Relaxed structures from a DFT study of these cases:
- atomic N on the Al/Ni-terminated NiAl(110) surface; 1.4 N atoms/nm²
- subsurface interstitial N under the Al/Ni-terminated NiAl(110) surface; 1.4 N atoms/nm²
- inward diffusion of N at the Al/Ni-terminated NiAl(110) surface; 1.4 N atoms/nm²
- outward diffusion of N at the Al/Ni-terminated NiAl(110) surface; 1.4 N atoms/nm²
- the transition state for diffusion of N into the Al/Ni-terminated NiAl(110) surface; 1.4 N atoms/nm²

They can include metastable forms, forms that only their symmetry keeps from distorting, and reference structures, such as a clean host or a free molecule. Many lattices were held, and may come from another functional. Learned potentials proposed many of the starting structures, and made any amorphous part.

A slab (36 Al, 1 N and 36 Ni atoms), relaxed in rev-vdW-DF2 with the first 24 atoms held:
73
Lattice="8.6358 0 0 -2.8786 8.1419 0 0 0 23.7" pbc="T T F"
Ni 0 0 5.5
Al 6.237 0.678 5.5
Ni 3.838 1.357 5.5
Al 1.439 2.035 5.5
Ni -0.96 2.714 5.5
Al 5.277 3.392 5.5
Ni 2.879 4.071 5.5
Al 0.48 4.75 5.5
Ni -1.919 5.428 5.5
Al 4.318 6.106 5.5
Ni 1.919 6.785 5.5
Al -0.48 7.463 5.5
Al 4.318 0 7.535
Ni 1.919 0.678 7.535
Al -0.48 1.357 7.535
Ni 5.757 2.035 7.535
Al 3.358 2.714 7.535
Ni 0.959 3.392 7.535
Al -1.439 4.071 7.535
Ni 4.798 4.75 7.535
Al 2.399 5.428 7.535
Ni 0 6.106 7.535
Al -2.399 6.785 7.535
Ni 3.838 7.463 7.535
Ni 8.625 0.004 9.57
Al 6.233 0.676 9.561
Ni 3.836 1.367 9.569
Al 1.439 2.035 9.576
Ni 7.678 2.704 9.569
Al 5.282 3.395 9.561
Ni 2.89 4.067 9.57
Al 0.486 4.735 9.566
Ni -1.918 5.431 9.561
Al 4.318 6.106 9.564
Ni 1.918 6.782 9.561
Al -0.486 7.477 9.566
Ni 0 6.107 11.55
Al 4.31 0.007 11.589
Ni 1.905 0.702 11.642
Al -0.48 1.357 11.623
Ni 5.757 2.036 11.585
Al 3.359 2.714 11.623
Ni 0.974 3.369 11.642
Al -1.432 4.064 11.589
Ni 4.809 4.747 11.597
Al 2.404 5.421 11.596
Al 6.232 6.792 11.596
Ni 3.827 7.466 11.597
Al 6.25 0.692 13.623
Al 5.264 3.38 13.623
Al 0.466 4.791 13.568
Ni 6.682 5.406 13.591
Al 4.318 6.107 13.637
Ni 1.954 6.807 13.591
Al -0.466 7.422 13.568
Ni 0.007 0.006 13.653
Ni 3.846 1.355 13.653
Ni 7.669 2.716 13.653
Ni 2.872 4.065 13.653
Al 1.44 2.035 13.753
Ni 0.001 6.107 15.541
Ni 2.046 0.314 15.624
Ni 5.758 2.036 15.586
Ni 0.834 3.757 15.624
Ni 4.73 4.687 15.573
Ni 3.907 7.526 15.573
Al -0.417 1.4 15.783
Al 3.297 2.672 15.783
Al 7.104 4.108 15.786
Al 2.441 5.536 15.771
Al 6.196 6.677 15.77
Al 1.533 8.105 15.786
N 1.44 2.036 15.995

A slab (36 Al, 1 N and 36 Ni atoms), relaxed in rev-vdW-DF2 with the first 24 atoms held:
73
Lattice="8.6358 0 0 -2.8786 8.1419 0 0 0 23.7" pbc="T T F"
Ni 0 0 5.5
Al 6.237 0.678 5.5
Ni 3.838 1.357 5.5
Al 1.439 2.035 5.5
Ni -0.96 2.714 5.5
Al 5.277 3.392 5.5
Ni 2.879 4.071 5.5
Al 0.48 4.75 5.5
Ni -1.919 5.428 5.5
Al 4.318 6.106 5.5
Ni 1.919 6.785 5.5
Al -0.48 7.463 5.5
Al 4.318 0 7.535
Ni 1.919 0.678 7.535
Al -0.48 1.357 7.535
Ni 5.757 2.035 7.535
Al 3.358 2.714 7.535
Ni 0.959 3.392 7.535
Al -1.439 4.071 7.535
Ni 4.798 4.75 7.535
Al 2.399 5.428 7.535
Ni 0 6.106 7.535
Al -2.399 6.785 7.535
Ni 3.838 7.463 7.535
Ni 3.838 1.357 9.546
Ni 8.63 0.002 9.609
Al 6.237 0.678 9.563
Al 1.44 2.037 9.563
Ni -0.953 2.713 9.609
Al 5.283 3.393 9.553
Ni 2.885 4.074 9.552
Al 0.479 4.747 9.557
Ni -1.919 5.428 9.556
Al 4.32 6.109 9.557
Ni 1.913 6.782 9.552
Al -0.485 7.463 9.554
Al 4.332 0.002 11.584
Ni 1.955 0.685 11.573
Al -0.479 1.357 11.64
Ni 5.722 2.03 11.572
Al 3.346 2.712 11.584
Ni 0.984 3.405 11.582
Al 7.185 4.099 11.602
Ni 4.774 4.738 11.563
Al 2.4 5.428 11.592
Ni 0.025 6.118 11.564
Al -2.386 6.757 11.602
Ni 3.815 7.452 11.581
N -0.479 1.357 13.602
Ni 3.839 1.357 13.606
Al 5.187 3.414 13.636
Ni 2.819 4.029 13.62
Al 0.52 4.834 13.645
Al 4.28 6.022 13.645
Ni 1.98 6.827 13.62
Al -0.388 7.443 13.636
Al 6.279 0.714 13.672
Al 1.399 2 13.672
Ni -1.918 5.428 13.675
Ni 7.528 3.113 13.796
Ni -2.729 7.744 13.796
Ni 1.962 0.614 15.612
Ni 5.716 2.101 15.612
Ni 0.937 3.447 15.599
Ni 4.768 4.718 15.638
Ni 0.032 6.138 15.638
Ni 3.863 7.409 15.599
Al -0.479 1.357 15.727
Al 4.367 0.015 15.775
Al 3.311 2.7 15.775
Al 2.4 5.428 15.784
Al -1.456 4.139 15.955
Al 6.256 6.716 15.955

A slab (36 Al, 1 N and 36 Ni atoms), relaxed in rev-vdW-DF2 with the first 24 atoms held:
73
Lattice="8.6358 0 0 -2.8786 8.1419 0 0 0 23.7" pbc="T T F"
Ni 0 0 5.5
Al 6.237 0.678 5.5
Ni 3.838 1.357 5.5
Al 1.439 2.035 5.5
Ni -0.96 2.714 5.5
Al 5.277 3.392 5.5
Ni 2.879 4.071 5.5
Al 0.48 4.75 5.5
Ni -1.919 5.428 5.5
Al 4.318 6.106 5.5
Ni 1.919 6.785 5.5
Al -0.48 7.463 5.5
Al 4.318 0 7.535
Ni 1.919 0.678 7.535
Al -0.48 1.357 7.535
Ni 5.757 2.035 7.535
Al 3.358 2.714 7.535
Ni 0.959 3.392 7.535
Al -1.439 4.071 7.535
Ni 4.798 4.75 7.535
Al 2.399 5.428 7.535
Ni 0 6.106 7.535
Al -2.399 6.785 7.535
Ni 3.838 7.463 7.535
Al 6.237 0.678 9.549
Ni 7.677 2.709 9.548
Ni 1.918 6.79 9.548
Ni 0.005 0.011 9.559
Ni 3.834 1.346 9.559
Al 1.441 2.04 9.572
Al 5.278 3.388 9.569
Ni 2.875 4.073 9.582
Al 0.48 4.749 9.576
Ni -1.916 5.426 9.582
Al 4.318 6.111 9.569
Al -0.482 7.459 9.572
Ni 4.797 4.749 11.547
Ni 1.919 0.679 11.615
Al -0.461 1.372 11.596
Ni 5.771 1.987 11.586
Al 3.373 2.681 11.606
Ni 1 3.404 11.625
Al -1.414 4.035 11.603
Al 2.374 5.465 11.603
Ni -0.04 6.095 11.625
Al 6.223 6.818 11.606
Ni 3.825 7.512 11.586
Al 1.422 8.127 11.596
N 4.799 4.75 13.545
Ni 0.018 0.084 13.642
Ni 3.822 1.274 13.642
Ni -0.89 2.679 13.64
Ni 1.851 6.821 13.64
Al 6.238 0.679 13.686
Al 1.492 2.062 13.674
Al 5.392 3.072 13.714
Ni 2.891 4.096 13.656
Al 0.481 4.75 13.674
Ni 6.707 5.404 13.657
Al 4.206 6.428 13.714
Al -0.531 7.438 13.674
Ni 1.92 0.679 15.606
Ni 0.985 3.407 15.614
Ni 4.799 4.75 15.567
Ni -0.023 6.092 15.614
Ni 5.786 1.951 15.709
Ni 3.812 7.548 15.709
Al -0.436 1.38 15.849
Al 3.372 2.689 15.829
Al -1.424 4.038 15.829
Al 2.386 5.462 15.829
Al 6.226 6.811 15.83
Al 1.398 8.12 15.848

A slab (36 Al, 1 N and 36 Ni atoms), relaxed in rev-vdW-DF2 with the first 24 atoms held:
73
Lattice="8.6358 0 0 -2.8786 8.1419 0 0 0 23.7" pbc="T T F"
Ni 0 0 5.5
Al 6.237 0.678 5.5
Ni 3.838 1.357 5.5
Al 1.439 2.035 5.5
Ni -0.96 2.714 5.5
Al 5.277 3.392 5.5
Ni 2.879 4.071 5.5
Al 0.48 4.75 5.5
Ni -1.919 5.428 5.5
Al 4.318 6.106 5.5
Ni 1.919 6.785 5.5
Al -0.48 7.463 5.5
Al 4.318 0 7.535
Ni 1.919 0.678 7.535
Al -0.48 1.357 7.535
Ni 5.757 2.035 7.535
Al 3.358 2.714 7.535
Ni 0.959 3.392 7.535
Al -1.439 4.071 7.535
Ni 4.798 4.75 7.535
Al 2.399 5.428 7.535
Ni 0 6.106 7.535
Al -2.399 6.785 7.535
Ni 3.838 7.463 7.535
Ni 3.867 1.372 9.548
Al 1.452 2.001 9.539
Ni 7.656 2.704 9.55
Ni 2.908 4.075 9.548
Ni 6.687 5.424 9.548
Ni 1.939 6.795 9.549
Al -0.493 7.497 9.539
Ni 5.729 8.127 9.548
Al 6.237 0.678 9.581
Al 5.29 3.398 9.576
Al 0.48 4.749 9.611
Al 4.305 6.101 9.576
Al 4.354 0.077 11.629
Al 8.117 1.279 11.628
Ni 5.817 2.079 11.637
Al 3.441 2.695 11.626
Al -1.395 4.103 11.632
N 0.481 4.75 11.594
Ni 4.797 4.749 11.641
Al 2.354 5.396 11.632
Al 6.151 6.804 11.627
Ni 3.776 7.42 11.637
Ni 1.918 0.678 11.652
Ni 1.105 2.989 11.671
Ni -0.149 6.508 11.671
Al 0.48 4.749 13.618
Al 6.237 0.678 13.692
Ni 3.867 1.374 13.698
Ni 7.669 2.691 13.679
Al 5.3 3.402 13.702
Ni 2.905 4.054 13.68
Ni 6.69 5.445 13.679
Al 4.296 6.097 13.703
Ni 1.926 6.807 13.68
Ni 5.728 8.125 13.698
Al 1.456 1.986 13.771
Al -0.496 7.513 13.771
Ni 5.754 2.025 15.635
Ni 0.944 3.427 15.588
Ni 4.798 4.749 15.639
Ni 0.015 6.072 15.588
Ni 3.842 7.474 15.635
Ni 1.919 0.678 15.701
Al 8.153 1.36 15.842
Al 3.359 2.718 15.847
Al 7.194 4.07 15.805
Al 2.401 5.429 15.805
Al 6.236 6.781 15.847
Al 1.443 8.138 15.842

A slab (36 Al, 1 N and 36 Ni atoms), relaxed in rev-vdW-DF2 with the first 24 atoms held:
73
Lattice="8.6358 0 0 -2.8786 8.1419 0 0 0 23.7" pbc="T T F"
Ni 0 0 5.5
Al 6.237 0.678 5.5
Ni 3.838 1.357 5.5
Al 1.439 2.035 5.5
Ni -0.96 2.714 5.5
Al 5.277 3.392 5.5
Ni 2.879 4.071 5.5
Al 0.48 4.75 5.5
Ni -1.919 5.428 5.5
Al 4.318 6.106 5.5
Ni 1.919 6.785 5.5
Al -0.48 7.463 5.5
Al 4.318 0 7.535
Ni 1.919 0.678 7.535
Al -0.48 1.357 7.535
Ni 5.757 2.035 7.535
Al 3.358 2.714 7.535
Ni 0.959 3.392 7.535
Al -1.439 4.071 7.535
Ni 4.798 4.75 7.535
Al 2.399 5.428 7.535
Ni 0 6.106 7.535
Al -2.399 6.785 7.535
Ni 3.838 7.463 7.535
Al 5.297 3.367 9.531
Ni 2.862 4.069 9.545
Al 4.317 6.149 9.524
Ni 0.025 0.033 9.567
Al 6.238 0.673 9.572
Ni 3.852 1.373 9.593
Al 1.451 2.041 9.574
Ni -0.944 2.69 9.557
Al 0.483 4.749 9.581
Ni -1.899 5.441 9.571
Ni 1.938 6.776 9.592
Al -0.457 7.469 9.596
Ni 5.041 4.858 11.353
Al 8.124 1.338 11.622
Ni 5.741 1.994 11.613
Al 3.349 2.745 11.64
Ni 0.916 3.356 11.599
Al -1.406 4.042 11.613
Al 2.401 5.392 11.642
Al -2.36 6.845 11.614
Ni 3.808 7.475 11.621
Al 1.415 8.134 11.639
Ni 1.916 0.734 11.651
Ni 0.036 6.076 11.673
N 3.76 4.382 12.67
Ni 7.551 2.682 13.64
Al 6.135 0.644 13.668
Ni 3.738 1.317 13.664
Al 1.298 1.966 13.708
Al 5.184 3.393 13.65
Al 0.361 4.711 13.721
Ni 6.658 5.418 13.661
Al 4.232 6.038 13.661
Ni 1.813 6.767 13.667
Al -0.564 7.445 13.686
Ni 5.643 8.075 13.653
Ni 2.604 3.943 14.088
Ni 1.775 0.609 15.637
Ni 5.601 2.022 15.577
Ni -0.136 6.088 15.646
Ni 3.709 7.382 15.58
Ni 0.811 3.318 15.682
Ni 4.675 4.694 15.671
Al 8.006 1.302 15.814
Al 7.073 4.031 15.821
Al 6.101 6.725 15.812
Al 1.322 8.105 15.819
Al 2.235 5.432 15.949
Al 3.235 2.59 15.97

A slab (36 Al, 1 N and 36 Ni atoms), relaxed in rev-vdW-DF2 with the first 24 atoms held:
73
Lattice="8.6358 0 0 -2.8786 8.1419 0 0 0 23.7" pbc="T T F"
Ni 0 0 5.5
Al 6.237 0.678 5.5
Ni 3.838 1.357 5.5
Al 1.439 2.035 5.5
Ni -0.96 2.714 5.5
Al 5.277 3.392 5.5
Ni 2.879 4.071 5.5
Al 0.48 4.75 5.5
Ni -1.919 5.428 5.5
Al 4.318 6.106 5.5
Ni 1.919 6.785 5.5
Al -0.48 7.463 5.5
Al 4.318 0 7.535
Ni 1.919 0.678 7.535
Al -0.48 1.357 7.535
Ni 5.757 2.035 7.535
Al 3.358 2.714 7.535
Ni 0.959 3.392 7.535
Al -1.439 4.071 7.535
Ni 4.798 4.75 7.535
Al 2.399 5.428 7.535
Ni 0 6.106 7.535
Al -2.399 6.785 7.535
Ni 3.838 7.463 7.535
Ni 8.615 0.018 9.531
Ni 7.666 2.713 9.546
Ni 6.714 5.399 9.528
Al 4.268 6.091 9.537
Al 6.225 0.686 9.574
Ni 3.823 1.338 9.586
Al 1.436 2.038 9.595
Al 5.268 3.377 9.57
Ni 2.873 4.056 9.586
Al 0.486 4.75 9.597
Ni 1.898 6.807 9.597
Al -0.488 7.46 9.562
Al 6.076 6.723 11.407
Al -0.483 1.385 11.591
Ni 5.769 2.053 11.629
Al 3.372 2.708 11.635
Al -1.418 4.054 11.59
Ni 4.79 4.718 11.606
Al 2.415 5.435 11.631
Ni 3.826 7.478 11.613
Al 4.356 0.026 11.66
Ni 1.925 0.719 11.652
Ni 0.981 3.399 11.669
Ni 0.036 6.081 11.656
N -1.343 7.158 12.686
Ni 0.11 0.082 13.639
Ni -0.832 2.759 13.638
Al 6.357 0.72 13.682
Ni 3.981 1.454 13.693
Al 1.567 2.103 13.749
Al 5.413 3.452 13.677
Ni 3.013 4.106 13.665
Al 0.629 4.777 13.748
Ni -1.775 5.443 13.653
Al 4.421 6.134 13.662
Ni 2.073 6.808 13.68
Al -0.152 7.59 13.985
Ni 5.903 2.095 15.612
Ni 4.958 4.827 15.609
Ni 4.003 7.495 15.606
Ni 2.059 0.813 15.746
Ni 1.112 3.445 15.687
Ni 0.183 6.097 15.74
Al -0.356 1.402 15.81
Al -1.306 4.113 15.814
Al 2.57 5.472 15.847
Al 4.522 0.065 15.926
Al 3.529 2.801 15.851
Al -2.241 6.849 15.883

A slab (36 Al, 1 N and 36 Ni atoms), relaxed in rev-vdW-DF2 with the first 24 atoms held:
73
Lattice="8.6358 0 0 -2.8786 8.1419 0 0 0 23.7" pbc="T T F"
Ni 0 0 5.5
Al 6.237 0.678 5.5
Ni 3.838 1.357 5.5
Al 1.439 2.035 5.5
Ni -0.96 2.714 5.5
Al 5.277 3.392 5.5
Ni 2.879 4.071 5.5
Al 0.48 4.75 5.5
Ni -1.919 5.428 5.5
Al 4.318 6.106 5.5
Ni 1.919 6.785 5.5
Al -0.48 7.463 5.5
Al 4.318 0 7.535
Ni 1.919 0.678 7.535
Al -0.48 1.357 7.535
Ni 5.757 2.035 7.535
Al 3.358 2.714 7.535
Ni 0.959 3.392 7.535
Al -1.439 4.071 7.535
Ni 4.798 4.75 7.535
Al 2.399 5.428 7.535
Ni 0 6.106 7.535
Al -2.399 6.785 7.535
Ni 3.838 7.463 7.535
Ni 3.83 1.393 9.532
Ni 2.887 4.035 9.532
Al 6.232 0.707 9.568
Al 1.424 2.022 9.571
Ni -0.96 2.714 9.573
Al 5.293 3.405 9.571
Al 0.485 4.721 9.568
Ni -1.885 5.434 9.577
Al 4.345 6.078 9.57
Ni 1.919 6.785 9.555
Al -0.507 7.491 9.57
Ni 5.723 8.136 9.577
Al 4.203 0.325 11.64
Ni 1.85 0.708 11.642
Al 8.114 1.335 11.626
Ni 5.784 2.11 11.637
Al 3.358 2.714 11.628
Ni 0.932 3.318 11.637
Al -1.397 4.092 11.627
Ni 4.866 4.72 11.642
Al 2.514 5.103 11.64
Ni -0.007 6.118 11.643
Al -2.399 6.785 11.627
N 1.92 6.785 11.595
Ni 3.846 7.452 11.643
Ni 1.919 6.785 13.639
Al 6.225 0.718 13.704
Ni 3.816 1.411 13.724
Al 1.418 2.025 13.706
Ni -0.96 2.714 13.663
Al 5.299 3.403 13.706
Ni 2.901 4.017 13.724
Al 0.492 4.71 13.704
Ni -1.888 5.431 13.66
Al 4.348 6.071 13.7
Al -0.51 7.499 13.7
Ni 5.726 8.139 13.66
Ni 1.909 0.69 15.645
Ni 5.753 2.054 15.643
Ni 0.963 3.374 15.643
Ni 4.808 4.738 15.645
Ni -0.004 6.109 15.592
Ni 3.842 7.46 15.592
Al 8.149 1.355 15.836
Al -1.432 4.073 15.836
Al 2.396 5.44 15.794
Al -2.399 6.785 15.82
Al 1.442 8.13 15.794
Al 3.358 2.714 15.888

A slab (36 Al, 1 N and 36 Ni atoms), relaxed in rev-vdW-DF2 with the first 24 atoms held:
73
Lattice="8.6358 0 0 -2.8786 8.1419 0 0 0 23.7" pbc="T T F"
Ni 0 0 5.5
Al 6.237 0.678 5.5
Ni 3.838 1.357 5.5
Al 1.439 2.035 5.5
Ni -0.96 2.714 5.5
Al 5.277 3.392 5.5
Ni 2.879 4.071 5.5
Al 0.48 4.75 5.5
Ni -1.919 5.428 5.5
Al 4.318 6.106 5.5
Ni 1.919 6.785 5.5
Al -0.48 7.463 5.5
Al 4.318 0 7.535
Ni 1.919 0.678 7.535
Al -0.48 1.357 7.535
Ni 5.757 2.035 7.535
Al 3.358 2.714 7.535
Ni 0.959 3.392 7.535
Al -1.439 4.071 7.535
Ni 4.798 4.75 7.535
Al 2.399 5.428 7.535
Ni 0 6.106 7.535
Al -2.399 6.785 7.535
Ni 3.838 7.463 7.535
Ni 0 0 9.574
Al 6.243 0.67 9.569
Ni 3.848 1.355 9.563
Al 1.445 2.029 9.571
Ni -0.95 2.698 9.561
Al 5.281 3.396 9.558
Ni 2.879 4.071 9.56
Al 0.477 4.746 9.558
Ni 6.709 5.444 9.561
Al 4.314 6.113 9.571
Ni 1.91 6.787 9.563
Al -0.485 7.473 9.569
Al 4.319 0 11.608
Ni 1.925 0.681 11.632
Al -0.474 1.34 11.635
Ni 5.77 2.032 11.572
Al 3.36 2.713 11.594
Ni 0.962 3.386 11.589
Al -1.439 4.071 11.568
Ni 4.797 4.756 11.589
Al 2.399 5.43 11.594
Ni -0.011 6.111 11.572
Al -2.403 6.803 11.634
Ni 3.834 7.461 11.632
Al 6.221 0.709 13.641
Ni 3.798 1.352 13.636
Al 1.424 2.059 13.649
Ni -0.974 2.758 13.615
Al 5.261 3.377 13.578
Ni 2.88 4.071 13.621
Al 0.497 4.765 13.578
Ni -1.903 5.385 13.615
Al 4.336 6.084 13.65
Ni 1.961 6.79 13.636
Al -0.462 7.434 13.641
Ni 0.002 0 13.736
Ni 5.678 2.097 15.542
Ni 0.966 3.508 15.541
Ni 4.794 4.634 15.542
Ni 0.081 6.046 15.541
Ni 1.877 0.642 15.573
Ni 3.882 7.5 15.573
Al 4.319 0.001 15.73
Al -0.589 1.68 15.823
Al 3.295 2.687 15.765
Al -1.437 4.072 15.831
Al 2.465 5.455 15.764
Al 6.347 6.462 15.822
N 0.002 0 15.997

A slab (36 Al, 1 N and 36 Ni atoms), relaxed in rev-vdW-DF2 with the first 24 atoms held:
73
Lattice="8.6358 0 0 -2.8786 8.1419 0 0 0 23.7" pbc="T T F"
Ni 0 0 5.5
Al 6.237 0.678 5.5
Ni 3.838 1.357 5.5
Al 1.439 2.035 5.5
Ni -0.96 2.714 5.5
Al 5.277 3.392 5.5
Ni 2.879 4.071 5.5
Al 0.48 4.75 5.5
Ni -1.919 5.428 5.5
Al 4.318 6.106 5.5
Ni 1.919 6.785 5.5
Al -0.48 7.463 5.5
Al 4.318 0 7.535
Ni 1.919 0.678 7.535
Al -0.48 1.357 7.535
Ni 5.757 2.035 7.535
Al 3.358 2.714 7.535
Ni 0.959 3.392 7.535
Al -1.439 4.071 7.535
Ni 4.798 4.75 7.535
Al 2.399 5.428 7.535
Ni 0 6.106 7.535
Al -2.399 6.785 7.535
Ni 3.838 7.463 7.535
Al 6.237 0.684 9.572
Ni 3.832 1.358 9.552
Al 1.431 2.032 9.558
Ni 7.672 2.71 9.571
Al 5.277 3.394 9.567
Ni 2.87 4.061 9.556
Al 0.477 4.749 9.561
Ni 6.714 5.429 9.575
Al 4.324 6.102 9.571
Ni 1.922 6.789 9.562
Al -0.484 7.461 9.557
Ni 5.748 8.137 9.578
Al 4.325 0.015 11.588
Ni 1.917 0.677 11.567
Al -0.483 1.373 11.634
Ni 5.759 2.061 11.608
Al 3.362 2.707 11.596
Ni 0.975 3.391 11.586
Al -1.427 4.075 11.613
Ni 4.814 4.726 11.62
Al 2.433 5.436 11.576
Ni 0.015 6.12 11.585
Al 6.242 6.768 11.634
Ni 3.853 7.471 11.606
Al 0.599 4.793 13.531
Al 6.245 0.686 13.628
Ni 3.848 1.346 13.631
Al 1.451 1.998 13.596
Ni 2.889 4.066 13.629
Al 4.322 6.106 13.633
Ni 1.917 6.808 13.605
Al -0.496 7.497 13.596
Ni 5.737 8.13 13.646
Ni 7.659 2.751 13.72
Al 5.248 3.376 13.678
Ni -1.907 5.392 13.72
N -0.507 4.399 14.995
Ni 1.821 0.644 15.587
Ni 5.648 1.913 15.597
Ni 0.923 3.188 15.561
Ni 4.643 4.759 15.599
Ni -0.167 6.239 15.564
Ni 3.73 7.442 15.571
Al 2.325 5.43 15.724
Al 8.044 1.268 15.847
Al 3.281 2.668 15.771
Al 6.082 6.782 15.846
Al 1.343 8.104 15.796
Al 6.779 3.914 16.148

A slab (36 Al, 1 N and 36 Ni atoms), relaxed in rev-vdW-DF2 with the first 24 atoms held:
73
Lattice="8.6358 0 0 -2.8786 8.1419 0 0 0 23.7" pbc="T T F"
Ni 0 0 5.5
Al 6.237 0.678 5.5
Ni 3.838 1.357 5.5
Al 1.439 2.035 5.5
Ni -0.96 2.714 5.5
Al 5.277 3.392 5.5
Ni 2.879 4.071 5.5
Al 0.48 4.75 5.5
Ni -1.919 5.428 5.5
Al 4.318 6.106 5.5
Ni 1.919 6.785 5.5
Al -0.48 7.463 5.5
Al 4.318 0 7.535
Ni 1.919 0.678 7.535
Al -0.48 1.357 7.535
Ni 5.757 2.035 7.535
Al 3.358 2.714 7.535
Ni 0.959 3.392 7.535
Al -1.439 4.071 7.535
Ni 4.798 4.75 7.535
Al 2.399 5.428 7.535
Ni 0 6.106 7.535
Al -2.399 6.785 7.535
Ni 3.838 7.463 7.535
Ni 1.918 6.785 9.547
Al 6.242 0.678 9.554
Ni 3.843 1.359 9.553
Al 1.436 2.033 9.558
Ni 7.674 2.714 9.554
Al 5.277 3.395 9.558
Ni 2.871 4.068 9.553
Al 0.473 4.749 9.553
Ni 6.709 5.429 9.609
Al 4.315 6.105 9.564
Al -0.48 7.464 9.563
Ni -2.874 8.14 9.609
Ni 1.941 0.69 11.582
Al 8.141 1.385 11.601
Ni 5.73 2.023 11.564
Al 3.355 2.714 11.594
Ni 0.981 3.405 11.565
Al 7.206 4.042 11.601
Ni 4.771 4.738 11.583
Al 2.41 5.43 11.584
Ni 0.033 6.111 11.573
Al 6.234 6.784 11.639
Ni 3.801 7.458 11.574
Al 1.424 8.139 11.585
Al 6.142 0.699 13.638
Ni 3.774 1.314 13.622
Al 1.476 2.12 13.645
Al 5.233 3.308 13.646
Ni 2.934 4.113 13.623
Al 0.567 4.729 13.636
Ni 1.916 6.784 13.608
N 6.235 6.785 13.602
Ni 7.673 2.714 13.674
Al 4.355 6.143 13.672
Al -0.523 7.427 13.672
Ni 8.484 0.398 13.792
Ni -1.775 5.028 13.791
Ni 1.891 0.733 15.599
Ni 5.722 2.005 15.639
Ni 0.987 3.423 15.638
Ni 4.816 4.695 15.6
Ni 0.038 6.041 15.613
Ni 3.791 7.526 15.614
Al 6.233 6.784 15.722
Al 3.354 2.714 15.788
Al 2.442 5.441 15.779
Al 1.386 8.128 15.777
Al -0.503 1.424 15.952
Al 7.21 4.002 15.953
